Relaxed point defects in LuBiO2 (R-3m)

Each is one defect in a periodic cell, named by the atoms that it adds and removes. Nearby atoms may have rearranged, and its site needn't be the most stable one. Unless it was free, the lattice is the bulk crystal's, which may come from another functional.

One interstitial As atom (AsBi16Lu16O32), relaxed in r2SCAN with the lattice free:
65
Lattice="-6.924 -3.9976 -6.8739 0 -7.9951 6.8739 -6.924 3.9976 6.8739" pbc="T T T"
Lu -6.928 -4.007 -6.733
As -6.928 -4.007 -3.937
O -6.931 -7.952 -1.123
O -8.714 -5.023 -1.064
O -5.155 -5.045 -1.064
O -10.344 -2.031 -1.123
O -6.916 -1.952 -1.064
O -3.509 -2.036 -1.123
Lu -6.936 -6.007 -0.03
Lu -8.656 -3 -0.03
Lu -5.192 -3.014 -0.03
O -6.922 -9.807 0.994
O -8.675 -6.999 1.016
O -5.193 -6.981 1.018
O -10.372 -4.022 1.018
O -6.928 -4.007 0.988
O -3.463 -4.023 1.016
O -11.955 -1.112 0.994
O -1.908 -1.101 0.994
O -8.646 -0.998 1.016
O -5.22 -1.017 1.018
Bi -8.771 -6.951 3.408
Bi -5.148 -6.787 3.406
Bi -10.226 -4.158 3.406
Bi -3.457 -4.131 3.408
Bi -6.928 -4.007 3.443
Bi -0.014 -3.96 3.39
Bi -5.41 -1.075 3.406
Bi -8.556 -0.939 3.408
Bi -10.426 1.957 3.39
Bi -6.827 -9.53 3.554
Bi -11.762 -1.332 3.554
Bi -2.195 -1.158 3.554
O -12.166 -7.016 5.839
O -8.638 -6.986 5.788
O -5.226 -6.971 5.785
O -1.703 -7.038 5.839
O -10.346 -3.999 5.785
O -6.928 -4.007 5.797
O -3.493 -3.998 5.788
O -5.212 -1.051 5.785
O -8.653 -1.036 5.788
O -6.915 2.034 5.839
Lu -10.393 -8.016 6.824
Lu -3.476 -8.019 6.827
Lu -12.129 -4.99 6.827
Lu -1.723 -5.003 6.824
Lu -8.668 0.999 6.824
Lu -5.179 0.989 6.827
Lu -6.928 -7.968 6.887
Lu -8.658 -5.012 6.871
Lu -5.193 -5.002 6.871
Lu -10.358 -2.026 6.887
Lu -6.933 -2.006 6.871
Lu -3.497 -2.026 6.887
O -10.396 -6.006 7.865
O -6.918 -5.988 7.933
O -3.462 -6.01 7.865
O -8.649 -3.025 7.933
O -5.218 -3.007 7.933
O -6.926 -0.004 7.865
Bi -6.819 -5.961 10.343
Bi -3.42 -6.02 10.264
Bi -8.675 -3.123 10.343
Bi -5.29 -2.935 10.343
